Relaxed structures from a DFT study of an O vacancy near the interface of amorphous Al2O3 on amorphous SiO2

They can include metastable forms and reference structures, such as a clean host or a free molecule. Learned potentials proposed many of the starting structures, and made any amorphous part.

A periodic cell (Al52O147Si35, charge +1, net moment 1 μB), relaxed in r2SCAN:
234
Lattice="11 0 0 0 11 0 0 0 24.3453" pbc="T T T"
Al 2.396 8.415 0.031
Al 5.368 1.019 0.129
Al 2.508 2.919 0.117
O 2.89 6.36 0.195
Si 7.126 7.437 0.249
O 1.05 1.969 0.372
Si 8.901 5.173 0.416
O 4.198 8.723 0.359
O 4.083 2.174 0.508
Al 6.01 4.837 0.591
O 2.38 10.314 0.583
Al 0.873 0.226 0.744
Al 10.517 2.822 0.842
O 9.46 1.542 1.211
O 7.66 4.365 1.159
O 6.075 6.564 1.195
Al 9.853 7.784 1.218
O 8.093 8.334 1.247
Al 3.831 10.042 1.589
O 5.148 0.208 1.741
O 2.652 3.739 1.736
O 9.533 6.065 1.658
O 1.877 8.011 1.69
Al 2.402 6.333 1.926
O 5.444 4.135 2.093
Al 4.178 2.972 2.169
O 10.908 3.567 2.403
O 0.611 10.857 2.496
Al 8.511 1.288 2.592
O 10.523 8.529 2.603
Al 7.421 9.108 2.834
O 7.506 10.852 2.812
O 1.189 5.561 2.932
Al 5.451 6.792 2.928
Al 1.264 9.192 2.867
Al 7.143 4.122 3.005
Al 10.323 5.177 2.984
O 5.815 8.478 2.989
O 7.085 2.29 3.114
Al 1.525 3.716 3.14
O 3.702 6.45 3.199
O 3.066 9.891 3.165
Al 5.929 0.878 3.261
O 4.405 2.008 3.63
O 8.771 4.397 3.721
O 1.647 2.009 3.826
Al 0.315 0.881 3.89
O 9.606 1.389 3.999
O 6.381 5.626 3.961
O 8.393 8.384 4.095
O 10.185 6.272 4.349
Al 10.205 8.004 4.326
O 2.775 4.082 4.392
O 0.992 8.547 4.517
Al 3.87 10.29 4.661
O 5.548 10.85 4.689
Al 3.066 5.752 4.78
Al 3.087 2.34 4.93
Al 9.141 5.202 5.354
O 0.24 10.911 5.442
Al 9.489 2.367 5.467
O 0.006 3.233 5.5
O 2.996 0.55 5.582
O 3.566 8.8 5.593
Al 6.231 5.932 5.782
Al 7.896 8.229 5.802
O 4.408 5.688 5.878
Al 1.886 8.31 5.967
O 8.465 3.652 6.115
O 8.042 6.397 6.081
O 7.983 10.051 6.124
Al 6.507 0.038 6.224
O 2.019 6.565 6.157
O 6.118 7.725 6.152
O 9.848 8.358 6.182
Al 9.708 10.423 6.456
Al 1.597 0.129 6.553
O 6.568 1.677 6.614
O 3.252 3.039 6.674
O 10.369 5.476 6.731
O 9.524 1.237 6.807
Al 4.737 8.53 6.86
O 6.117 4.551 7.008
Al 0.083 3.939 7.057
Al 7.17 3.156 7.173
Al 4.348 4.425 7.245
O 1.702 9.508 7.329
O 5.593 9.998 7.263
Al 9.795 6.923 7.579
O 1.355 1.39 7.746
Al 1.734 5.906 7.845
O 10.165 10.453 8.195
Al 10.573 1.29 8.361
Al 2.798 2.478 8.353
O 10.282 3.131 8.419
O 3.388 5.503 8.387
O 0.44 7.032 8.437
O 8.742 8.118 8.503
O 3.979 8.671 8.49
O 4.46 3.204 8.781
O 8.774 5.695 8.764
O 7.451 3.305 8.968
Al 2.438 9.393 8.991
Al 5.726 9.57 8.995
Al 8.957 9.7 9.226
O 7.333 10.356 9.332
Al 9.064 4.05 9.353
Al 7.763 6.983 9.413
O 6.211 7.872 9.606
O 5.059 0.068 9.711
Al 5.866 3.585 9.793
O 1.948 2.754 9.891
O 2.463 10.898 9.923
O 1.62 5.47 10.143
O 10.86 1.024 10.189
Al 3.603 5.348 10.231
Al 0.611 6.948 10.221
O 5.481 5.214 10.338
O 1.861 8.249 10.298
Al 6.681 0.614 10.516
Al 1.597 1.256 10.827
O 9.557 9.85 10.832
O 8.31 1.194 10.926
O 9.873 4.134 10.911
O 5.929 2.363 11.079
O 7.719 6.658 11.136
O 3.952 6.892 11.104
Al 4.042 10.83 11.122
Si 9.672 0.392 11.216
Al 5.823 6.934 11.202
O 10.23 7.245 11.15
Al 1.371 3.979 11.259
O 3.226 4.168 11.643
Si 2.883 8.011 11.627
O 3.649 9.341 11.893
O 5.798 10.913 11.945
O 3.075 0.992 12.054
Si 8.993 7.044 12.147
O 0.919 2.381 12.174
O 7.606 3.954 12.151
Si 9.182 4.269 12.387
Si 6.435 2.956 12.562
O 0.856 4.962 12.628
O 10.212 0.599 12.723
O 1.933 7.381 12.742
O 5.97 7.754 12.759
O 9.23 5.73 13.05
O 8.524 8.237 13.112
O 5.286 3.888 13.225
Si 3.676 4.042 13.238
Si 10.781 1.998 13.325
O 9.699 3.163 13.408
Si 6.083 0.254 13.507
O 6.845 1.703 13.502
Si 1.61 5.996 13.574
Si 3.225 1.121 13.7
Si 7.034 8.402 13.787
O 3.1 2.712 13.974
O 3.068 5.339 13.993
O 6.868 10.01 14.114
O 4.64 0.522 14.178
O 2.116 0.225 14.435
O 0.679 6.431 14.787
O 0.169 1.767 14.86
O 7.003 7.714 15.244
Si 1.065 0.648 15.605
O 0.233 10.398 16.144
Si 10.978 6.542 16.225
O 9.8 5.448 16.443
O 10.335 8.015 16.435
O 1.859 1.325 16.809
Si 6.854 7.846 16.848
O 5.389 7.288 17.241
O 1.138 6.303 17.309
O 7.082 9.426 17.285
Si 10.677 9.362 17.26
O 8.141 1.198 17.596
O 7.799 6.741 17.554
O 1.712 3.756 17.665
Si 8.838 5.529 17.759
O 3.195 8.327 17.913
O 8.19 4.025 17.954
O 9.431 9.993 18.046
Si 1.877 2.232 18.129
Si 7.948 10.599 18.069
Si 1.861 5.245 18.271
O 3.418 5.695 18.294
Si 4.211 7.121 18.299
O 0.71 9.012 18.434
Si 8.003 2.53 18.588
O 3.303 2.019 18.868
O 9.75 6.071 18.992
Si 2.202 9.005 18.986
O 0.747 1.714 19.196
O 6.516 2.298 19.229
O 2.636 10.518 19.243
O 7.271 10.774 19.545
O 1.11 5.219 19.716
O 4.72 7.294 19.846
Si 3.33 0.789 19.927
O 9.049 2.432 19.851
O 4.83 0.411 20.247
Si 6.331 0.962 20.152
Si 10.67 5.734 20.284
O 2.327 8.123 20.342
Si 0.792 1.392 20.804
O 9.717 4.706 21.082
Si 3.661 7.541 21.056
O 2.374 1.212 21.193
Si 9.584 3.134 21.226
O 10.952 0.108 21.286
O 10.998 6.832 21.389
O 0.082 2.614 21.58
O 6.637 1.357 21.662
O 3.381 6.212 21.919
O 4.287 8.652 22.052
O 9.908 8.966 22.136
O 8.587 2.832 22.459
Si 10.095 10.508 22.54
Si 0.012 7.871 22.607
O 8.661 0.216 22.745
Si 7.721 1.518 22.828
O 1.517 8.371 22.919
O 2.498 4.083 23.233
Si 3.438 5.379 23.296
Si 5.054 9.168 23.341
O 5.129 10.739 23.373
O 6.465 8.379 23.504
O 4.966 4.923 23.613
O 7.994 6.242 23.886
O 10.824 10.516 23.968
O 10.496 7.351 24.055
O 6.895 1.75 24.198
O 10.014 4.196 24.229

A periodic cell (Al52O147Si35, charge -1, net moment 1 μB), relaxed in r2SCAN:
234
Lattice="11 0 0 0 11 0 0 0 24.3453" pbc="T T T"
Al 2.399 8.438 0.039
Al 5.359 1 0.141
Al 2.51 2.916 0.123
O 2.875 6.353 0.178
Si 7.142 7.427 0.237
O 4.208 8.702 0.334
O 1.052 1.961 0.354
Si 8.901 5.157 0.409
O 4.084 2.169 0.496
Al 5.996 4.825 0.585
O 2.42 10.303 0.596
Al 0.913 0.22 0.759
Al 10.518 2.811 0.844
O 7.652 4.355 1.131
O 9.439 1.541 1.179
O 6.083 6.554 1.165
Al 9.859 7.769 1.232
O 8.106 8.329 1.231
O 9.548 6.047 1.639
Al 3.872 9.98 1.638
O 5.152 0.191 1.738
O 2.643 3.723 1.734
O 1.881 8.016 1.687
Al 2.392 6.328 1.918
O 5.436 4.122 2.077
Al 4.171 2.961 2.179
O 10.915 3.553 2.392
O 0.626 10.86 2.499
Al 8.518 1.288 2.588
O 10.528 8.524 2.606
Al 7.413 9.111 2.823
O 7.51 10.852 2.795
O 1.182 5.55 2.914
Al 5.444 6.801 2.911
O 5.785 8.503 2.891
Al 1.266 9.187 2.893
Al 7.135 4.12 3.01
Al 10.32 5.16 2.99
O 7.086 2.285 3.097
Al 1.524 3.703 3.159
O 3.698 6.449 3.163
O 3.067 9.873 3.193
Al 5.93 0.874 3.269
O 4.416 1.997 3.629
O 8.77 4.395 3.686
Al 0.329 0.878 3.916
O 1.657 2.011 3.856
O 6.378 5.632 3.921
O 9.621 1.395 3.978
O 8.377 8.371 4.073
O 10.178 6.263 4.341
Al 10.197 7.994 4.339
O 2.792 4.081 4.375
O 0.976 8.549 4.53
Al 3.856 10.287 4.706
O 5.544 10.834 4.682
Al 3.048 5.763 4.761
Al 3.131 2.352 4.963
Al 9.144 5.171 5.361
Al 9.463 2.378 5.455
O 10.938 3.298 5.479
O 0.246 10.914 5.457
O 2.991 0.561 5.603
O 3.545 8.796 5.625
O 4.412 5.714 5.825
Al 6.229 5.937 5.757
Al 7.882 8.216 5.79
O 8.368 3.628 6.045
O 8.016 6.381 6.032
Al 1.865 8.293 5.992
O 1.976 6.539 6.085
O 6.103 7.734 6.099
O 7.968 10.041 6.104
Al 6.492 0.026 6.234
O 9.827 8.348 6.179
Al 9.691 10.417 6.443
Al 1.596 0.153 6.593
O 6.502 1.661 6.652
O 3.399 3.043 6.672
O 10.301 5.445 6.742
O 9.475 1.223 6.765
Al 4.723 8.484 6.89
O 6.094 4.584 7.027
Al 0.147 3.945 7.088
Al 7.113 3.155 7.154
Al 4.328 4.548 7.261
O 5.588 9.968 7.255
O 1.669 9.512 7.351
Al 9.789 6.891 7.604
O 1.259 1.459 7.718
Al 1.735 5.803 7.776
O 10.116 10.466 8.193
Al 10.492 1.308 8.337
Al 2.479 2.832 8.252
O 3.436 5.779 8.332
O 10.171 3.115 8.384
O 0.443 6.955 8.433
O 8.741 8.107 8.517
O 3.981 8.727 8.536
O 8.72 5.688 8.762
O 7.374 3.292 8.962
O 4.244 3.557 8.955
Al 2.407 9.37 9.004
Al 5.681 9.595 8.997
Al 8.915 9.7 9.221
Al 9.001 4.04 9.334
O 7.3 10.383 9.32
Al 7.714 6.982 9.395
O 6.196 7.911 9.643
O 5.028 0.111 9.709
Al 5.819 3.633 9.81
O 1.872 2.749 9.934
O 2.398 10.847 9.976
Al 3.66 5.31 10.14
O 10.805 1.027 10.188
O 1.692 5.432 10.195
Al 0.649 6.88 10.198
O 1.862 8.207 10.312
O 5.564 5.266 10.393
Al 6.642 0.638 10.499
Al 1.554 1.236 10.802
O 9.495 9.854 10.838
O 8.262 1.212 10.946
O 9.79 4.134 10.903
O 5.894 2.399 11.098
O 7.755 6.713 11.135
O 3.964 6.854 11.12
Al 3.994 10.812 11.097
Si 9.623 0.399 11.21
Al 5.827 6.951 11.215
O 10.304 7.234 11.178
Al 1.445 3.956 11.288
Si 2.897 7.976 11.62
O 3.272 4.137 11.685
O 3.654 9.316 11.896
O 5.785 10.906 11.935
O 3.075 0.987 12.057
Si 9.034 7.056 12.131
O 0.914 2.35 12.201
O 7.574 3.975 12.229
Si 9.156 4.277 12.389
Si 6.413 2.955 12.586
O 10.156 0.602 12.729
O 0.874 4.927 12.654
O 1.976 7.367 12.783
O 5.993 7.742 12.791
O 9.24 5.741 13.05
O 8.566 8.238 13.13
Si 10.754 1.993 13.316
O 5.286 3.862 13.318
Si 3.679 4.018 13.273
O 9.697 3.179 13.416
Si 6.073 0.237 13.49
O 6.83 1.687 13.51
Si 1.628 5.977 13.577
Si 3.226 1.101 13.689
Si 7.071 8.402 13.782
O 3.095 2.682 14.012
O 3.063 5.306 14.049
O 6.877 10.006 14.114
O 4.634 0.488 14.186
O 2.111 0.204 14.431
O 0.684 6.421 14.793
O 0.136 1.744 14.861
O 7.047 7.72 15.254
Si 1.058 0.641 15.582
O 0.24 10.389 16.149
Si 10.981 6.537 16.217
O 10.335 8.007 16.445
O 9.8 5.448 16.456
O 1.852 1.322 16.791
Si 6.865 7.845 16.844
O 5.396 7.282 17.232
O 1.131 6.305 17.319
O 7.081 9.425 17.297
Si 10.683 9.357 17.258
O 8.154 1.199 17.597
O 7.8 6.745 17.578
O 1.705 3.754 17.659
Si 8.845 5.537 17.771
O 3.194 8.311 17.895
O 8.196 4.031 17.965
O 9.436 9.988 18.046
Si 1.876 2.225 18.107
Si 7.955 10.598 18.066
Si 1.857 5.241 18.268
O 3.418 5.684 18.283
Si 4.215 7.109 18.286
O 0.715 9.013 18.438
Si 8.016 2.531 18.589
O 3.304 2.016 18.845
O 9.756 6.078 19.007
Si 2.212 8.998 18.973
O 0.75 1.703 19.176
O 6.527 2.299 19.223
O 2.665 10.509 19.211
O 7.28 10.774 19.54
O 1.112 5.209 19.716
O 9.063 2.431 19.846
O 4.721 7.28 19.831
Si 3.338 0.786 19.904
O 4.84 0.424 20.232
Si 6.344 0.964 20.151
Si 10.677 5.731 20.298
O 2.341 8.122 20.33
Si 0.797 1.394 20.787
O 9.711 4.702 21.081
Si 3.673 7.536 21.055
O 2.378 1.198 21.167
Si 9.597 3.127 21.229
O 10.936 0.126 21.264
O 0.017 6.819 21.406
O 0.11 2.633 21.552
O 6.662 1.352 21.651
O 3.381 6.206 21.904
O 4.321 8.652 22.023
O 9.947 8.969 22.117
O 8.611 2.796 22.455
Si 10.115 10.509 22.541
Si 0.044 7.877 22.616
O 8.666 0.186 22.748
Si 7.731 1.493 22.84
O 1.554 8.379 22.899
O 2.506 4.071 23.219
Si 3.435 5.376 23.293
Si 5.072 9.159 23.334
O 5.152 10.732 23.353
O 6.483 8.368 23.482
O 4.97 4.928 23.588
O 8.03 6.248 23.866
O 10.877 10.534 23.943
O 10.534 7.382 24.065
O 6.887 1.732 24.186
O 10.014 4.18 24.213

A periodic cell (Al52O147Si35), relaxed in r2SCAN:
234
Lattice="11 0 0 0 11 0 0 0 24.3453" pbc="T T T"
Al 2.395 8.432 0.041
Al 5.365 1.006 0.137
Al 2.509 2.912 0.129
O 2.884 6.352 0.193
Si 7.136 7.428 0.25
O 1.051 1.959 0.368
Si 8.905 5.162 0.415
O 4.201 8.713 0.357
O 4.084 2.165 0.51
Al 6.004 4.827 0.59
O 2.399 10.311 0.598
Al 0.889 0.221 0.766
Al 10.52 2.813 0.851
O 7.657 4.357 1.143
O 9.45 1.539 1.201
O 6.078 6.555 1.181
Al 9.859 7.774 1.231
O 8.1 8.326 1.247
O 9.548 6.052 1.649
Al 3.848 10.014 1.619
O 5.154 0.193 1.741
O 2.646 3.719 1.744
O 1.875 8.015 1.692
Al 2.396 6.332 1.926
O 5.442 4.121 2.083
Al 4.174 2.963 2.181
O 10.921 3.555 2.402
O 0.623 10.86 2.512
Al 8.519 1.284 2.598
O 10.526 8.527 2.611
Al 7.421 9.103 2.838
O 7.511 10.847 2.807
O 1.192 5.552 2.929
Al 5.446 6.787 2.92
Al 1.264 9.189 2.89
Al 7.145 4.117 3.006
Al 10.325 5.162 2.991
O 5.807 8.478 2.951
O 7.087 2.282 3.107
Al 1.528 3.703 3.166
O 3.699 6.45 3.178
O 3.072 9.876 3.187
Al 5.931 0.869 3.268
O 4.417 1.994 3.629
O 8.774 4.396 3.69
Al 0.327 0.882 3.921
O 1.66 2.008 3.862
O 6.38 5.622 3.932
O 9.617 1.388 3.994
O 8.388 8.373 4.089
O 10.189 6.26 4.347
Al 10.204 7.99 4.34
O 2.795 4.078 4.387
O 0.986 8.548 4.529
Al 3.864 10.28 4.697
O 5.547 10.834 4.684
Al 3.05 5.759 4.772
Al 3.133 2.344 4.961
Al 9.153 5.169 5.362
Al 9.473 2.375 5.467
O 10.951 3.288 5.484
O 0.246 10.907 5.458
O 2.994 0.545 5.6
O 3.556 8.787 5.618
O 4.42 5.719 5.828
Al 6.239 5.933 5.763
Al 7.897 8.212 5.805
O 8.378 3.627 6.045
O 8.027 6.38 6.032
Al 1.871 8.291 5.989
O 1.992 6.543 6.108
O 7.974 10.039 6.111
Al 6.5 0.026 6.232
O 6.118 7.722 6.156
O 9.841 8.349 6.181
Al 9.698 10.415 6.449
Al 1.598 0.144 6.587
O 6.516 1.664 6.633
O 3.413 3.028 6.665
O 10.31 5.441 6.744
O 9.481 1.219 6.775
Al 4.73 8.501 6.885
O 6.102 4.578 7.019
Al 0.162 3.945 7.087
Al 7.125 3.154 7.152
Al 4.337 4.538 7.258
O 1.688 9.506 7.345
O 5.589 9.98 7.254
Al 9.802 6.888 7.602
O 1.276 1.45 7.711
Al 1.747 5.791 7.813
O 10.137 10.458 8.191
Al 10.511 1.306 8.342
Al 2.503 2.818 8.252
O 3.461 5.772 8.33
O 10.185 3.112 8.379
O 0.452 6.965 8.429
O 8.742 8.108 8.5
O 3.987 8.713 8.517
O 8.718 5.687 8.755
O 4.266 3.536 8.937
O 7.385 3.288 8.953
Al 2.422 9.369 9.005
Al 5.7 9.59 8.993
Al 8.932 9.697 9.219
Al 9.012 4.038 9.329
O 7.315 10.376 9.313
Al 7.737 6.987 9.405
O 6.207 7.899 9.616
O 5.042 0.097 9.704
Al 5.833 3.628 9.806
O 1.886 2.743 9.923
O 2.417 10.854 9.955
Al 3.675 5.308 10.14
O 10.824 1.02 10.182
O 1.696 5.432 10.153
Al 0.654 6.884 10.201
O 1.874 8.206 10.3
O 5.577 5.266 10.372
Al 6.657 0.632 10.5
Al 1.57 1.236 10.806
O 9.51 9.851 10.834
O 8.282 1.209 10.922
O 9.81 4.138 10.889
O 5.906 2.39 11.083
O 7.757 6.716 11.135
O 3.975 6.851 11.11
Al 4.013 10.819 11.099
Si 9.639 0.397 11.206
Al 5.837 6.949 11.211
O 10.295 7.237 11.159
Al 1.447 3.958 11.271
Si 2.909 7.974 11.612
O 3.278 4.144 11.661
O 3.676 9.311 11.864
O 5.795 10.91 11.93
O 3.071 0.977 12.055
Si 9.038 7.059 12.134
O 0.922 2.358 12.19
O 7.588 3.97 12.192
Si 9.169 4.276 12.376
Si 6.426 2.958 12.571
O 0.879 4.949 12.619
O 10.173 0.602 12.72
O 1.977 7.376 12.767
O 5.999 7.755 12.776
O 9.247 5.738 13.04
O 8.569 8.239 13.128
Si 10.767 1.995 13.313
O 5.296 3.874 13.285
Si 3.688 4.027 13.254
O 9.704 3.178 13.401
Si 6.084 0.243 13.488
O 6.843 1.693 13.495
Si 1.629 5.984 13.566
Si 3.23 1.106 13.691
Si 7.073 8.406 13.782
O 3.106 2.692 13.989
O 3.069 5.314 14.023
O 6.888 10.012 14.106
O 4.643 0.498 14.174
O 2.121 0.216 14.443
O 0.682 6.418 14.778
O 0.146 1.749 14.855
O 7.036 7.723 15.248
Si 1.059 0.644 15.593
O 0.24 10.389 16.144
Si 10.985 6.536 16.21
O 9.807 5.444 16.449
O 10.34 8.007 16.435
O 1.837 1.326 16.809
Si 6.868 7.848 16.844
O 5.401 7.292 17.241
O 1.143 6.305 17.303
O 7.09 9.427 17.292
Si 10.686 9.354 17.255
O 8.158 1.198 17.601
O 7.805 6.742 17.564
O 1.715 3.759 17.669
Si 8.848 5.533 17.762
O 3.208 8.334 17.917
O 8.201 4.028 17.963
O 9.443 9.986 18.047
Si 1.875 2.232 18.124
Si 7.961 10.597 18.068
Si 1.866 5.25 18.266
O 3.424 5.699 18.288
Si 4.222 7.123 18.297
O 0.718 9.004 18.433
Si 8.017 2.53 18.591
O 3.307 2.013 18.853
O 9.758 6.078 18.997
Si 2.208 9.003 18.988
O 0.753 1.723 19.205
O 6.529 2.297 19.23
O 2.634 10.517 19.254
O 7.284 10.772 19.544
O 1.119 5.229 19.715
O 4.725 7.285 19.847
Si 3.337 0.793 19.921
O 9.062 2.432 19.853
O 4.839 0.413 20.232
Si 6.342 0.959 20.15
Si 10.679 5.74 20.288
O 2.335 8.117 20.342
Si 0.805 1.402 20.812
O 9.726 4.707 21.08
Si 3.667 7.532 21.061
O 2.391 1.229 21.19
Si 9.589 3.136 21.231
O 10.976 0.113 21.298
O 0.005 6.834 21.397
O 0.087 2.619 21.588
O 6.648 1.342 21.659
O 3.379 6.203 21.917
O 4.301 8.642 22.05
O 9.926 8.975 22.134
O 8.578 2.837 22.452
Si 0.026 7.878 22.615
Si 10.115 10.514 22.552
O 8.684 0.227 22.748
Si 7.725 1.516 22.832
O 1.534 8.377 22.915
O 2.502 4.072 23.236
Si 3.436 5.373 23.301
Si 5.061 9.159 23.346
O 5.138 10.731 23.368
O 6.474 8.372 23.505
O 4.967 4.92 23.604
O 8.014 6.243 23.88
O 10.845 10.512 23.977
O 10.514 7.368 24.062
O 6.888 1.744 24.191
O 10.015 4.182 24.225

A periodic cell (Al52O147Si35, charge +2), relaxed in r2SCAN:
234
Lattice="11 0 0 0 11 0 0 0 24.3453" pbc="T T T"
Al 5.287 0.977 0.134
Al 2.41 8.239 0.073
Al 2.541 2.96 0.214
O 2.863 6.293 0.188
Si 9 5.184 0.271
Si 7.177 7.467 0.306
O 1.144 1.93 0.416
O 4.215 8.595 0.383
Al 6.031 4.921 0.485
O 4.112 2.229 0.629
O 2.389 10.165 0.597
Al 0.958 0.166 0.692
Al 10.587 2.823 0.702
O 7.685 4.258 0.823
O 9.435 1.595 0.958
O 6.149 6.547 1.252
Al 9.887 7.629 1.292
O 8.16 8.234 1.377
Al 3.832 9.905 1.594
O 5.102 0.107 1.716
O 9.522 5.898 1.682
O 2.667 3.892 1.822
O 1.916 7.864 1.755
Al 2.444 6.143 1.958
O 5.561 4.171 2.076
Al 8.546 1.009 2.259
Al 4.19 3.074 2.258
O 10.962 3.582 2.259
Al 7.241 3.686 2.445
O 0.64 10.787 2.447
O 10.534 8.431 2.648
O 7.52 10.677 2.698
O 7.12 2.025 2.83
Al 1.281 9.109 2.857
Al 5.532 6.742 3.023
Al 7.464 8.978 2.963
Al 10.408 5.095 3.079
O 1.197 5.585 3.121
O 5.83 8.431 3.064
Al 5.936 0.724 3.165
O 3.793 6.334 3.21
O 3.081 9.829 3.18
Al 1.426 3.708 3.35
O 8.547 4.133 3.525
O 4.467 2.014 3.633
O 9.634 1.339 3.653
Al 0.344 0.829 3.812
O 1.644 1.991 3.902
O 9.805 6.252 4.248
O 6.601 5.892 4.266
O 8.412 8.49 4.333
O 2.843 4.062 4.439
Al 10.202 7.982 4.403
O 0.976 8.609 4.539
Al 9.339 2.832 4.564
Al 3.875 10.275 4.664
O 5.576 10.848 4.677
O 10.845 3.807 4.761
Al 8.331 5.521 4.84
Al 3.052 5.771 4.8
Al 3.156 2.317 4.954
O 0.212 0.028 5.437
O 3.01 0.541 5.58
O 3.541 8.838 5.652
O 8.541 4.049 6.004
O 4.378 5.791 5.951
Al 1.823 8.367 6.019
O 9.717 1.992 6.129
Al 6.15 6.166 6.055
O 1.99 6.62 6.086
Al 8.118 8.385 6.147
Al 6.532 0.176 6.201
O 10.031 8.097 6.213
O 8.122 10.31 6.189
Al 9.623 0.262 6.287
O 8.086 6.511 6.315
O 6.793 1.843 6.446
O 6.174 7.907 6.415
Al 1.589 0.177 6.555
Al 10.31 3.712 6.585
O 3.285 3.017 6.681
Al 4.724 8.721 6.918
Al 7.269 3.34 7.109
O 6.088 4.643 7.068
O 10.95 5.253 7.095
Al 4.295 4.443 7.257
O 5.556 10.227 7.264
O 1.674 9.596 7.381
Al 9.874 6.797 7.488
O 1.423 1.46 7.744
Al 1.49 5.926 7.678
O 9.964 0.113 8.024
O 3.07 5.317 8.335
O 8.674 8.332 8.275
Al 2.849 2.519 8.397
O 10.166 3.139 8.356
O 0.461 7.197 8.441
O 4.005 8.813 8.541
Al 10.869 1.546 8.66
O 4.492 3.218 8.773
O 8.9 5.848 8.789
O 7.501 3.466 8.925
Al 2.44 9.481 9.045
Al 5.735 9.713 9.001
Al 8.939 9.962 8.977
O 7.322 10.554 9.244
Al 9.119 4.171 9.384
Al 7.866 7.202 9.395
O 6.268 8.026 9.614
O 5.061 0.164 9.761
Al 5.888 3.684 9.754
O 1.878 2.789 9.891
O 2.491 10.982 9.98
O 5.39 5.296 10.248
Al 3.472 5.392 10.236
Al 0.603 7.053 10.209
O 10.972 1.048 10.333
O 1.546 5.55 10.278
O 1.849 8.351 10.339
Al 6.698 0.717 10.536
O 9.619 9.903 10.571
O 9.981 4.146 10.929
O 8.358 1.204 10.968
Al 1.699 1.322 10.962
O 5.989 2.445 11.034
O 7.711 6.682 11.078
O 3.918 6.956 11.063
Al 5.804 7 11.136
O 10.185 7.306 11.108
Si 9.702 0.365 11.221
Al 4.088 10.868 11.188
Al 1.271 4.051 11.332
O 3.173 4.194 11.652
Si 2.871 8.065 11.658
O 3.649 9.388 11.948
O 5.832 10.985 11.967
O 3.151 1.064 12.115
O 7.661 3.996 12.091
Si 8.968 7.068 12.121
O 0.94 2.398 12.267
Si 9.233 4.284 12.403
Si 6.468 3.029 12.534
O 10.225 0.536 12.741
O 5.968 7.8 12.711
O 0.82 4.964 12.759
O 1.915 7.409 12.754
O 9.235 5.761 13.029
O 8.507 8.272 13.074
O 5.306 3.974 13.15
Si 3.688 4.103 13.233
Si 10.764 1.954 13.363
O 9.684 3.132 13.401
Si 6.121 0.317 13.534
O 6.859 1.784 13.492
Si 1.611 6.04 13.625
Si 3.277 1.188 13.773
Si 7.018 8.436 13.765
O 3.166 2.78 14.025
O 3.094 5.404 13.991
O 6.895 10.05 14.108
O 4.69 0.571 14.233
O 2.147 0.286 14.462
O 0.703 6.5 14.845
O 0.111 1.709 14.902
O 6.977 7.73 15.214
Si 1.07 0.633 15.64
O 0.293 10.347 16.173
Si 10.954 6.552 16.264
O 9.791 5.434 16.453
O 10.283 8.01 16.482
O 1.846 1.337 16.835
Si 6.835 7.829 16.826
O 5.363 7.28 17.217
O 7.078 9.4 17.282
Si 10.666 9.353 17.294
O 1.097 6.313 17.362
O 7.771 6.709 17.526
O 8.077 1.187 17.596
O 1.648 3.752 17.68
Si 8.807 5.497 17.757
O 3.157 8.29 17.924
O 8.15 3.997 17.952
O 9.424 10.028 18.047
Si 7.92 10.585 18.069
Si 1.833 2.236 18.16
Si 1.832 5.234 18.287
O 3.396 5.662 18.276
Si 4.189 7.088 18.276
O 0.673 8.977 18.486
Si 7.953 2.508 18.597
O 3.251 2.045 18.92
O 9.701 6.013 19.018
Si 2.183 9 18.993
O 0.693 1.7 19.21
O 2.613 10.527 19.165
O 6.479 2.276 19.268
O 7.235 10.746 19.545
O 1.099 5.207 19.743
O 4.702 7.242 19.826
Si 3.287 0.769 19.923
O 9.004 2.397 19.857
O 4.785 0.381 20.246
Si 6.29 0.923 20.164
Si 10.642 5.684 20.296
O 2.349 8.184 20.39
Si 0.731 1.296 20.798
Si 3.665 7.505 21.043
O 9.734 4.632 21.113
O 2.312 1.121 21.196
Si 9.535 3.065 21.245
O 10.905 10.972 21.21
O 10.951 6.791 21.404
O 10.994 2.463 21.642
O 6.581 1.27 21.694
O 3.297 6.172 21.878
O 4.381 8.511 22.088
O 9.86 8.883 22.265
O 8.502 2.797 22.467
Si 10.083 10.452 22.522
O 8.652 0.166 22.723
Si 10.981 7.779 22.658
Si 7.689 1.447 22.835
O 1.476 8.277 22.995
O 2.506 4.026 23.248
Si 3.399 5.351 23.25
Si 5.046 9.131 23.38
O 4.954 10.706 23.391
O 4.948 4.959 23.561
O 6.526 8.494 23.638
O 8.004 6.29 23.871
O 10.862 10.559 23.917
O 10.115 4.213 24.083
O 10.476 7.178 24.101
O 6.864 1.606 24.227
